Relaxed structures from a DFT study of SiH4 adsorbed on Rh(111) precovered with 4.0 Cl per nm²

They can include metastable forms and reference structures, such as a clean host or a free molecule. Learned potentials proposed many of the starting structures, and made any amorphous part.

A slab (Cl4H4Rh64Si), relaxed in rev-vdW-DF2 with the first 32 atoms held:
73
Lattice="10.7803 0 0 -5.3901 9.336 0 0 0 25" pbc="T T F"
Rh 0 1.556 6
Rh 2.695 1.556 6
Rh 5.39 1.556 6
Rh 8.085 1.556 6
Rh -1.347 3.89 6
Rh 1.347 3.89 6
Rh 4.043 3.89 6
Rh 6.738 3.89 6
Rh -2.695 6.224 6
Rh 0 6.224 6
Rh 2.695 6.224 6
Rh 5.39 6.224 6
Rh -4.043 8.558 6
Rh -1.348 8.558 6
Rh 1.348 8.558 6
Rh 4.043 8.558 6
Rh 1.347 0.778 8.2
Rh 4.043 0.778 8.2
Rh 6.738 0.778 8.2
Rh 9.433 0.778 8.2
Rh 0 3.112 8.2
Rh 2.695 3.112 8.2
Rh 5.39 3.112 8.2
Rh 8.085 3.112 8.2
Rh -1.347 5.446 8.2
Rh 1.347 5.446 8.2
Rh 4.043 5.446 8.2
Rh 6.738 5.446 8.2
Rh -2.695 7.78 8.2
Rh 0 7.78 8.2
Rh 2.695 7.78 8.2
Rh 5.39 7.78 8.2
Rh -0.001 0.001 10.43
Rh 2.693 0.002 10.358
Rh 5.394 0.001 10.43
Rh 8.083 0.005 10.37
Rh 1.343 2.335 10.352
Rh 4.039 2.333 10.357
Rh 6.735 2.336 10.364
Rh 9.427 2.333 10.37
Rh -2.694 4.664 10.43
Rh -0.003 4.672 10.356
Rh 2.697 4.667 10.42
Rh 5.389 4.672 10.357
Rh -1.354 7.006 10.354
Rh 1.342 7.003 10.356
Rh 4.039 7.006 10.352
Rh 6.735 7.003 10.358
Rh 2.692 1.556 12.508
Rh 1.37 3.906 12.547
Rh 4.012 3.908 12.549
Rh -0.005 6.227 12.509
Rh 2.692 6.196 12.547
Rh 5.389 6.227 12.508
Rh 0.008 1.534 12.556
Rh 5.375 1.534 12.556
Rh 8.083 1.557 12.569
Rh -1.369 3.914 12.557
Rh 6.75 3.914 12.556
Rh -2.697 6.202 12.56
Rh -4.069 8.573 12.563
Rh -1.33 8.571 12.56
Rh 1.316 8.565 12.557
Rh 4.066 8.562 12.556
H 8 1.603 14.383
Cl 0.033 3.146 14.418
Cl 5.336 3.143 14.421
Cl 2.682 7.734 14.418
Cl -2.705 7.786 14.415
Si 8.112 1.54 15.913
H 9.366 0.817 16.248
H 6.907 0.816 16.396
H 8.137 2.947 16.393

A slab (Cl4H4Rh64Si), relaxed in rev-vdW-DF2 with the first 32 atoms held:
73
Lattice="10.7803 0 0 -5.3901 9.336 0 0 0 25" pbc="T T F"
Rh 0 1.556 6
Rh 2.695 1.556 6
Rh 5.39 1.556 6
Rh 8.085 1.556 6
Rh -1.347 3.89 6
Rh 1.347 3.89 6
Rh 4.043 3.89 6
Rh 6.738 3.89 6
Rh -2.695 6.224 6
Rh 0 6.224 6
Rh 2.695 6.224 6
Rh 5.39 6.224 6
Rh -4.043 8.558 6
Rh -1.348 8.558 6
Rh 1.348 8.558 6
Rh 4.043 8.558 6
Rh 1.347 0.778 8.2
Rh 4.043 0.778 8.2
Rh 6.738 0.778 8.2
Rh 9.433 0.778 8.2
Rh 0 3.112 8.2
Rh 2.695 3.112 8.2
Rh 5.39 3.112 8.2
Rh 8.085 3.112 8.2
Rh -1.347 5.446 8.2
Rh 1.347 5.446 8.2
Rh 4.043 5.446 8.2
Rh 6.738 5.446 8.2
Rh -2.695 7.78 8.2
Rh 0 7.78 8.2
Rh 2.695 7.78 8.2
Rh 5.39 7.78 8.2
Rh -1.353 7.005 10.345
Rh 2.703 0.001 10.366
Rh 5.398 0.007 10.418
Rh 8.078 0.005 10.366
Rh 10.767 0.008 10.402
Rh 1.344 2.337 10.352
Rh 4.04 2.335 10.355
Rh 6.731 2.338 10.366
Rh 9.425 2.338 10.366
Rh -0.002 4.679 10.367
Rh 2.696 4.667 10.42
Rh 5.388 4.669 10.355
Rh 8.083 4.657 10.418
Rh 1.337 6.998 10.367
Rh 4.038 7.004 10.352
Rh 6.741 6.994 10.366
Rh 2.691 1.532 12.512
Rh -1.373 3.894 12.54
Rh 1.374 3.898 12.547
Rh 2.701 6.197 12.546
Rh 5.409 6.24 12.512
Rh -4.058 8.567 12.513
Rh 1.332 8.578 12.54
Rh 0.014 1.524 12.55
Rh 5.369 1.537 12.556
Rh 8.082 1.558 12.566
Rh 4.009 3.909 12.551
Rh 6.743 3.918 12.556
Rh -2.717 6.237 12.568
Rh -0.016 6.233 12.551
Rh -1.37 8.571 12.568
Rh 4.077 8.562 12.55
H 8.077 1.626 14.384
Cl 0.036 3.131 14.411
Cl 5.333 3.145 14.419
Cl 2.697 7.74 14.409
Cl -1.34 6.998 14.455
Si 8.06 1.549 15.918
H 6.824 0.824 16.311
H 9.288 0.824 16.336
H 8.055 2.955 16.403

A slab (Cl4H4Rh64Si), relaxed in rev-vdW-DF2 with the first 32 atoms held:
73
Lattice="10.7803 0 0 -5.3901 9.336 0 0 0 25" pbc="T T F"
Rh 0 1.556 6
Rh 2.695 1.556 6
Rh 5.39 1.556 6
Rh 8.085 1.556 6
Rh -1.347 3.89 6
Rh 1.347 3.89 6
Rh 4.043 3.89 6
Rh 6.738 3.89 6
Rh -2.695 6.224 6
Rh 0 6.224 6
Rh 2.695 6.224 6
Rh 5.39 6.224 6
Rh -4.043 8.558 6
Rh -1.348 8.558 6
Rh 1.348 8.558 6
Rh 4.043 8.558 6
Rh 1.347 0.778 8.2
Rh 4.043 0.778 8.2
Rh 6.738 0.778 8.2
Rh 9.433 0.778 8.2
Rh 0 3.112 8.2
Rh 2.695 3.112 8.2
Rh 5.39 3.112 8.2
Rh 8.085 3.112 8.2
Rh -1.347 5.446 8.2
Rh 1.347 5.446 8.2
Rh 4.043 5.446 8.2
Rh 6.738 5.446 8.2
Rh -2.695 7.78 8.2
Rh 0 7.78 8.2
Rh 2.695 7.78 8.2
Rh 5.39 7.78 8.2
Rh 6.734 7 10.344
Rh 0.007 0.023 10.389
Rh 5.39 0.021 10.38
Rh 1.341 2.336 10.351
Rh 4.042 2.338 10.354
Rh 6.743 2.332 10.373
Rh 9.422 2.33 10.377
Rh -0.007 4.681 10.381
Rh 2.694 4.658 10.389
Rh 5.392 4.672 10.37
Rh 8.088 4.651 10.417
Rh -1.357 6.998 10.362
Rh 1.344 7.007 10.356
Rh 4.046 7 10.359
Rh -2.691 9.329 10.391
Rh 2.686 9.329 10.386
Rh 2.685 1.544 12.511
Rh 5.367 1.563 12.548
Rh 1.383 3.916 12.535
Rh 3.997 3.923 12.539
Rh -0.002 6.216 12.539
Rh 2.71 6.218 12.509
Rh 4.059 8.541 12.527
Rh -1.369 8.588 12.54
Rh 0.015 1.54 12.556
Rh -1.365 3.901 12.564
Rh 6.756 3.886 12.557
Rh -2.712 6.217 12.559
Rh 5.369 6.253 12.555
Rh 1.353 8.549 12.564
Rh -4.049 8.572 12.564
Rh 8.089 1.567 12.706
H 2.753 9.332 13.522
Cl 0.133 3.189 14.412
Cl 5.236 3.181 14.407
Cl -4.033 6.993 14.447
Cl -0.068 7.749 14.415
Si 8.074 1.687 15.086
H 6.871 0.991 15.645
H 8.069 3.093 15.599
H 9.274 0.994 15.657

A slab (Cl4H4Rh64Si), relaxed in rev-vdW-DF2 with the first 32 atoms held:
73
Lattice="10.7803 0 0 -5.3901 9.336 0 0 0 25" pbc="T T F"
Rh 0 1.556 6
Rh 2.695 1.556 6
Rh 5.39 1.556 6
Rh 8.085 1.556 6
Rh -1.347 3.89 6
Rh 1.347 3.89 6
Rh 4.043 3.89 6
Rh 6.738 3.89 6
Rh -2.695 6.224 6
Rh 0 6.224 6
Rh 2.695 6.224 6
Rh 5.39 6.224 6
Rh -4.043 8.558 6
Rh -1.348 8.558 6
Rh 1.348 8.558 6
Rh 4.043 8.558 6
Rh 1.347 0.778 8.2
Rh 4.043 0.778 8.2
Rh 6.738 0.778 8.2
Rh 9.433 0.778 8.2
Rh 0 3.112 8.2
Rh 2.695 3.112 8.2
Rh 5.39 3.112 8.2
Rh 8.085 3.112 8.2
Rh -1.347 5.446 8.2
Rh 1.347 5.446 8.2
Rh 4.043 5.446 8.2
Rh 6.738 5.446 8.2
Rh -2.695 7.78 8.2
Rh 0 7.78 8.2
Rh 2.695 7.78 8.2
Rh 5.39 7.78 8.2
Rh 0.004 0.001 10.43
Rh 2.693 0.005 10.37
Rh 5.389 0.001 10.43
Rh 8.083 0.002 10.358
Rh 1.345 2.336 10.364
Rh 4.037 2.333 10.37
Rh 6.733 2.336 10.352
Rh 9.429 2.333 10.357
Rh -2.693 4.667 10.42
Rh -0.001 4.672 10.357
Rh 2.696 4.664 10.43
Rh 5.387 4.672 10.356
Rh -1.351 7.006 10.352
Rh 1.345 7.003 10.358
Rh 4.037 7.006 10.354
Rh 6.733 7.003 10.356
Rh 8.082 1.556 12.508
Rh -1.378 3.908 12.549
Rh 6.761 3.906 12.547
Rh -2.698 6.196 12.547
Rh -0.002 6.227 12.508
Rh 5.385 6.227 12.509
Rh -0.015 1.534 12.557
Rh 5.399 1.534 12.556
Rh 2.693 1.558 12.568
Rh 1.36 3.914 12.557
Rh 4.021 3.914 12.557
Rh 2.693 6.202 12.56
Rh -4.074 8.565 12.557
Rh -1.325 8.562 12.556
Rh 1.321 8.573 12.563
Rh 4.061 8.571 12.56
H 2.625 1.586 14.386
Cl -0.054 3.143 14.42
Cl 5.424 3.146 14.418
Cl -2.708 7.735 14.418
Cl 2.685 7.786 14.415
Si 2.721 1.552 15.919
H 3.972 0.834 16.276
H 1.512 0.833 16.402
H 2.743 2.966 16.377
